Relaxed surfaces of LaFeOsSi2 (I-4m2)

Miller indices refer to the conventional cell with roughly a = 4.1 Å, c = 10.1 Å. A slab's termination, or an adsorbate's site, needn't be the most stable one. Unless it was free, the lattice is the bulk crystal's, which may come from another functional.

A (001) slab (12 Fe, 12 La, 12 Os and 24 Si atoms, net moment 0.2 μB), relaxed in r2SCAN:
60
Lattice="5.7009 0 0 0 11.5343 0 0 0 31.5104" pbc="T T F"
La 5.697 2.926 8.051
La 2.878 11.477 8.068
Si 0.007 0.033 9.129
Si 2.867 2.843 9.088
Si 5.664 5.786 9.327
Si 2.846 8.633 9.419
Os 1.439 1.446 10.443
Fe 4.271 1.445 10.472
Fe 1.498 4.327 10.467
Os 4.204 4.316 10.457
Fe 4.273 7.191 10.54
Fe 1.377 10.105 10.485
Os 4.321 10.127 10.485
Os 1.412 7.165 10.554
Si 5.686 2.896 11.667
Si 0.001 8.643 11.75
Si 2.852 11.533 11.725
Si 2.864 5.777 11.799
La 0.002 0.013 13.1
La 2.853 2.879 13.128
La 5.7 5.763 13.1
La 2.852 8.653 13.085
Si 5.693 2.889 14.53
Si 2.854 5.775 14.478
Si 0.006 8.651 14.503
Si 2.848 11.527 14.454
Fe 1.425 1.424 15.755
Os 4.276 1.411 15.755
Fe 4.276 4.336 15.755
Os 1.425 4.351 15.755
Fe 1.425 7.218 15.755
Os 4.276 7.203 15.755
Os 1.425 10.11 15.755
Fe 4.276 10.097 15.755
Si 2.859 2.889 16.98
Si 5.697 5.775 17.032
Si 2.845 8.651 17.008
Si 0.003 11.527 17.056
La 2.848 0.013 18.411
La 5.698 2.879 18.382
La 2.852 5.763 18.41
La 5.699 8.653 18.425
Si 5.687 5.777 19.711
Si 2.865 2.896 19.843
Si 2.849 8.643 19.761
Si 5.7 11.533 19.786
Fe 4.281 1.445 21.038
Fe 1.352 4.327 21.043
Os 1.439 7.165 20.957
Fe 4.278 7.191 20.97
Fe 1.473 10.105 21.025
Os 4.23 10.127 21.025
Os 1.411 1.446 21.068
Os 4.348 4.316 21.054
Si 0.005 8.633 22.091
Si 2.888 5.786 22.183
Si 2.844 0.033 22.381
Si 5.684 2.843 22.422
La 5.674 11.477 23.443
La 2.854 2.926 23.459

A (001) slab (12 Fe, 12 La, 12 Os and 24 Si atoms), relaxed in r2SCAN with the first 20 atoms held:
60
Lattice="5.7009 0 0 0 11.5343 0 0 0 30.1618" pbc="T T F"
Si 2.85 0 13.11
Si 2.85 5.767 13.11
Si 0 2.884 13.16
Si 0 8.651 13.16
Fe 1.425 1.435 14.407
Os 4.276 1.421 14.407
Os 1.425 4.346 14.407
Fe 4.276 4.332 14.407
Fe 1.425 7.202 14.407
Os 4.276 7.189 14.407
Os 1.425 10.113 14.407
Fe 4.276 10.099 14.407
Si 0 0 15.703
Si 2.85 2.884 15.653
Si 0 5.767 15.703
Si 2.85 8.651 15.653
La 2.85 0 17.052
La 0 2.884 17.052
La 2.85 5.767 17.052
La 0 8.651 17.052
Si 0 0 7.968
Si 0 5.767 7.968
Si 2.85 2.884 8.084
Si 2.85 8.651 8.084
Fe 4.287 1.417 9.14
Fe 1.414 4.35 9.14
Fe 4.287 7.184 9.14
Fe 1.414 10.118 9.14
Os 1.414 1.412 9.176
Os 4.286 4.355 9.176
Os 1.414 7.179 9.176
Os 4.286 10.122 9.176
Si 2.85 0 10.408
Si 0 2.884 10.384
Si 2.85 5.767 10.408
Si 0 8.651 10.384
La 0 0 11.747
La 2.85 2.884 11.746
La 0 5.767 11.747
La 2.85 8.651 11.746
Si 0 0 18.414
Si 0 5.767 18.414
Si 2.85 2.884 18.458
Si 2.85 8.651 18.458
Os 1.42 1.435 19.712
Fe 4.279 1.438 19.684
Fe 1.422 4.329 19.684
Os 4.281 4.332 19.712
Os 1.42 7.202 19.712
Fe 4.279 7.205 19.684
Fe 1.422 10.097 19.684
Os 4.281 10.099 19.712
Si 2.85 0 21.013
Si 0 2.884 21.018
Si 2.85 5.767 21.013
Si 0 8.651 21.018
La 0 0 22.139
La 2.85 2.884 22.13
La 0 5.767 22.139
La 2.85 8.651 22.13

A (105) slab (24 Fe, 24 La, 24 Os and 48 Si atoms), relaxed in r2SCAN with the first 44 atoms held:
120
Lattice="11.5919 0 0 -2.6727 15.9968 0 0 0 26.8955" pbc="T T F"
La 3.849 2.722 11.572
La 3.181 6.721 11.572
La 2.513 10.721 11.572
La 1.844 14.72 11.572
Si 5.899 5.144 11.829
Si 4.563 13.142 11.829
Si 6.59 1.148 11.874
Si 5.253 9.147 11.874
Os 8.938 1.579 12.034
Os 8.249 5.546 12.047
Os 7.601 9.578 12.034
Os 6.913 13.544 12.047
Fe 6.828 3.249 12.977
Fe 6.153 7.237 12.981
Fe 5.492 11.247 12.977
Fe 4.817 15.235 12.981
Si 8.494 7.657 13.146
Si 7.158 15.655 13.146
Si 9.185 3.661 13.19
Si 7.849 11.66 13.19
La 0.311 2.084 13.448
La -0.357 6.083 13.448
La -1.025 10.082 13.448
La -1.693 14.081 13.448
Si 3.03 0.506 13.705
Si 2.384 4.509 13.749
Si 1.693 8.505 13.705
Si 1.048 12.508 13.749
Os 5.38 0.908 13.923
Os 4.732 4.94 13.91
Os 4.044 8.906 13.923
Os 3.396 12.938 13.91
Fe 3.284 2.599 14.857
Fe 2.623 6.609 14.852
Fe 1.947 10.598 14.857
Fe 1.286 14.608 14.852
Si 5.625 3.019 15.022
Si 4.289 11.017 15.022
Si 4.979 7.022 15.066
Si 3.643 15.02 15.066
La 8.366 1.445 15.324
La 7.698 5.444 15.324
La 7.03 9.444 15.324
La 6.361 13.443 15.324
La 0.147 0.021 8.087
La -1.19 8.02 8.087
Si 1.404 6.312 8.219
Si 0.068 14.31 8.219
Si 2.114 2.453 8.329
Si 0.778 10.452 8.329
Os 4.383 2.824 8.58
Os 3.644 6.823 8.578
Os 3.047 10.822 8.58
Os 2.308 14.822 8.578
Fe 3.062 0.482 9.268
Fe 2.319 4.523 9.347
Fe 1.725 8.48 9.268
Fe 0.983 12.521 9.347
Si 5.461 0.951 9.455
Si 4.725 4.955 9.48
Si 4.124 8.949 9.455
Si 3.389 12.953 9.48
La 7.437 3.376 9.638
La 6.1 11.374 9.638
La 6.77 7.363 9.713
La 5.433 15.362 9.713
Si 10.059 1.761 9.909
Si 8.722 9.759 9.909
Si 9.421 5.787 9.958
Si 8.085 13.785 9.958
Os 0.797 2.229 10.23
Os 0.179 6.184 10.202
Os -0.539 10.228 10.23
Os -1.157 14.182 10.202
Fe 10.345 3.867 11.093
Fe 9.644 7.879 11.14
Fe 9.008 11.865 11.093
Fe 8.307 15.877 11.14
Si 1.738 0.303 11.274
Si 0.402 8.302 11.274
Si 1.109 4.31 11.357
Si -0.227 12.308 11.357
Si 10.403 3.873 15.534
Si 9.067 11.871 15.534
Si 9.788 7.864 15.625
Si 8.451 15.863 15.625
Os 1.881 0.307 15.782
Os 1.163 4.271 15.807
Os 0.545 8.305 15.782
Os -0.173 12.269 15.807
Fe -0.212 2.006 16.648
Fe -1.549 10.005 16.648
Fe -0.874 5.923 16.68
Fe -2.211 13.922 16.68
Si 1.457 6.384 16.938
Si 0.121 14.382 16.938
Si 2.124 2.4 16.978
Si 0.788 10.399 16.978
La 4.79 0.818 17.169
La 4.092 4.796 17.203
La 3.454 8.816 17.169
La 2.755 12.794 17.203
Si 6.857 3.223 17.446
Si 5.521 11.221 17.446
Si 6.143 7.212 17.456
Si 4.807 15.211 17.456
Os 9.242 3.682 17.59
Os 8.55 7.584 17.639
Os 7.906 11.68 17.59
Os 7.214 15.582 17.639
Fe 7.882 1.33 18.31
Fe 7.327 5.366 18.303
Fe 6.546 9.328 18.31
Fe 5.991 13.365 18.303
Si 10.115 1.749 18.621
Si 8.778 9.747 18.621
Si 9.631 5.721 18.749
Si 8.294 13.72 18.749
La 1.161 0.159 18.857
La -0.175 8.157 18.857
